Relaxed surfaces of ScLa3O6 (Ia-3)

Miller indices refer to the conventional cell with roughly a = 11.0 Å. A slab's termination, or an adsorbate's site, needn't be the most stable one. Unless it was free, the lattice is the bulk crystal's, which may come from another functional.

A (111) slab (48 La, 96 O and 16 Sc atoms), relaxed in r2SCAN:
160
Lattice="15.5563 0 0 7.7781 13.4721 0 0 0 27.256" pbc="T T F"
O 15.49 1.929 7.923
O 21.697 12.45 7.923
O 9.482 12.565 7.923
O 3.938 2.143 8.209
O 11.731 2.339 8.209
O 7.665 8.99 8.209
O 7.503 2.051 8.441
O 10.028 5.472 8.441
O 5.803 5.949 8.441
O 13.187 5.449 8.525
O 19.799 8.696 8.525
O 13.682 12.799 8.525
Sc 0 0 8.685
La 12.014 0.08 8.683
La 1.84 3.028 8.683
La 9.648 3.087 8.657
La 5.627 3.573 8.657
La 8.059 6.812 8.657
La 9.48 10.365 8.683
La 13.777 3.18 8.971
La 21.47 10.342 8.971
La 11.421 13.423 8.971
Sc 7.683 0.121 9.15
La 15.154 6.508 9.123
Sc 11.61 6.593 9.15
Sc 4.041 6.758 9.15
La 17.9 9.87 9.123
La 13.615 10.566 9.123
O 17.352 7.556 9.359
O 13.423 8.139 9.359
O 15.893 11.25 9.359
O 9.709 0.71 9.515
O 3.539 4.709 9.515
O 10.087 8.053 9.515
O 13.733 0.928 9.944
O 1.715 1.115 9.944
O 15.823 4.349 9.887
O 11.412 11.067 9.887
O 7.886 11.429 9.944
O 19.435 11.528 9.887
O 6.095 3.499 10.959
O 9.479 3.529 10.959
O 7.761 6.444 10.959
O 7.468 0.091 11.174
O 11.743 6.422 11.174
O 4.123 6.959 11.174
O 15.2 6.604 11.436
O 17.793 9.861 11.436
O 13.676 10.479 11.436
O 13.563 3.705 11.456
O 21.122 9.894 11.456
O 11.983 13.345 11.456
La 17.404 7.512 11.832
La 13.36 8.116 11.832
La 15.904 11.316 11.832
La 9.494 1.259 11.854
La 4.121 4.62 11.854
La 9.719 7.593 11.854
Sc 15.492 4.416 12.014
Sc 7.778 4.491 12.042
Sc 19.543 11.208 12.014
Sc 11.635 11.32 12.014
La 2.196 0.979 12.234
La 13.61 1.412 12.234
La 7.528 11.081 12.234
La 5.796 1.441 12.265
La 11.41 4.299 12.265
La 6.128 7.732 12.265
O 15.807 2.374 12.559
O 17.49 5.27 12.64
O 11.376 9.162 12.64
O 9.708 12.068 12.559
O 17.803 12.511 12.64
O 21.153 12.503 12.559
O 11.392 2.012 13.055
O 3.824 2.601 13.055
O 7.808 2.593 13.089
O 6.119 5.414 13.089
O 9.407 5.466 13.089
O 8.118 8.86 13.055
O 15.216 4.612 14.201
O 13.928 8.006 14.167
O 17.215 8.058 14.167
O 15.526 10.88 14.167
O 19.51 10.872 14.201
O 11.943 11.46 14.201
O 5.531 0.961 14.616
O 11.959 4.31 14.616
O 5.845 8.202 14.616
O 2.181 0.97 14.697
O 13.626 1.404 14.697
O 7.527 11.099 14.697
La 15.806 2.391 15.022
La 17.207 5.74 14.991
La 11.924 9.173 14.991
La 17.538 12.031 14.991
La 9.724 12.06 15.022
La 21.138 12.493 15.022
Sc 11.7 2.152 15.242
Sc 3.792 2.264 15.242
Sc 15.556 8.981 15.214
Sc 7.843 9.056 15.242
La 7.43 2.156 15.424
La 9.974 5.356 15.424
La 13.615 5.879 15.402
La 5.93 5.96 15.424
La 19.213 8.852 15.402
La 13.84 12.213 15.402
O 11.351 0.127 15.8
O 9.659 2.993 15.82
O 2.212 3.579 15.8
O 5.541 3.611 15.82
O 8.135 6.868 15.82
O 9.771 9.767 15.8
O 19.211 6.513 16.082
O 11.591 7.05 16.082
O 15.866 13.381 16.082
O 15.574 7.028 16.297
O 13.856 9.943 16.297
O 17.239 9.973 16.297
O 15.448 2.043 17.312
O 21.619 12.357 17.312
O 9.601 12.544 17.312
O 3.9 1.944 17.369
O 11.923 2.405 17.369
O 7.512 9.123 17.369
O 13.248 5.419 17.741
O 19.795 8.763 17.741
O 13.626 12.762 17.741
O 7.441 2.222 17.897
O 9.911 5.333 17.897
O 5.982 5.917 17.897
La 9.719 2.906 18.133
La 5.435 3.602 18.133
Sc 19.293 6.714 18.106
Sc 11.724 6.879 18.106
La 8.18 6.964 18.133
Sc 15.651 13.351 18.106
La 11.913 0.049 18.285
La 1.864 3.13 18.285
La 9.557 10.292 18.285
Sc 0 0 18.571
La 13.854 3.107 18.573
La 15.276 6.66 18.599
La 17.707 9.899 18.599
La 13.686 10.385 18.599
La 21.494 10.445 18.573
La 11.32 13.392 18.573
O 9.652 0.673 18.731
O 3.535 4.776 18.731
O 10.147 8.023 18.731
O 17.531 7.523 18.815
O 13.306 8 18.815
O 15.831 11.421 18.815
O 15.669 4.482 19.047
O 11.604 11.133 19.047
O 19.396 11.329 19.047
O 13.853 0.907 19.333
O 1.637 1.022 19.333
O 7.844 11.543 19.333

A (110) slab (24 La, 48 O and 8 Sc atoms), relaxed in r2SCAN with the first 34 atoms held:
80
Lattice="9.5262 0 0 -3.1754 8.9814 0 0 0 29.8552" pbc="T T F"
O 1.058 1.421 11.969
La 8.153 1.426 11.997
O 7.337 3.716 12.025
La 1.802 5.917 11.997
O 5.293 8.032 12.241
O 4.162 5.415 12.285
La -1.802 8.011 12.26
O 0.987 4.34 13.626
La 4.548 0.152 13.679
O 3.763 2.453 13.67
Sc 1.588 2.245 13.942
O 6.939 6.397 13.898
Sc 4.763 6.736 13.942
O 2.587 7.075 13.985
O -0.588 2.038 14.213
La -1.373 4.339 14.204
O 2.189 0.15 14.257
O 4.233 5.441 15.642
La 1.802 5.462 15.623
O 5.364 8.057 15.598
O 5.364 0.774 15.858
O 2.117 3.07 15.914
La 4.548 3.064 15.886
La -1.802 7.555 15.886
La 7.724 1.274 16.149
O 6.894 3.56 16.13
O -0.543 5.498 16.174
O -0.588 8.85 17.515
O 2.117 6.861 17.559
La 4.548 6.888 17.568
Sc 4.763 0 17.831
O -0.543 2.553 17.787
Sc -1.588 4.491 17.831
O 6.894 6.429 17.874
La 8.102 0.971 7.964
O 0.881 0.912 8.138
O -1.006 5.282 8.099
La 4.67 2.91 8.219
O 2.644 3.926 8.232
La -1.806 7.547 8.203
O 5.34 7.813 8.34
La 1.274 5.831 8.412
O 5.867 0.939 8.52
O 0.361 8.026 8.685
O 5.764 4.305 9.622
O 8.452 2.389 9.725
La 1.425 2.436 9.772
Sc -1.571 4.517 9.971
O 2.613 7.033 10.001
Sc 1.585 8.925 10.043
O 3.788 1.949 10.064
O 0.543 4.696 10.314
O -2.156 6.591 10.319
La 4.938 6.572 10.31
O 5.819 0.969 11.827
La 5 3.226 11.772
O 0.549 7.931 11.779
La 1.787 2.05 17.968
O 4.245 2.094 18.113
O 6.956 0.14 18.162
O -0.598 5.409 19.516
La -1.394 7.684 19.534
O 6.883 3.475 19.634
O 4.166 5.719 19.627
La 1.739 5.838 19.731
O 1.051 8.213 19.826
La 8.111 1.415 19.916
O 2.143 3.461 19.894
O 0.905 0.9 19.951
La 4.527 3.327 20.24
O 6.72 6.912 21.179
Sc 1.536 2.205 21.311
Sc 4.693 6.554 21.389
O 4.062 8.742 21.356
La 7.633 4.696 21.461
O 3.471 1.665 21.708
O -0.34 2.84 21.67
O 2.509 6.519 21.817
O 5.362 4.699 21.946
La 1.914 8.701 21.876
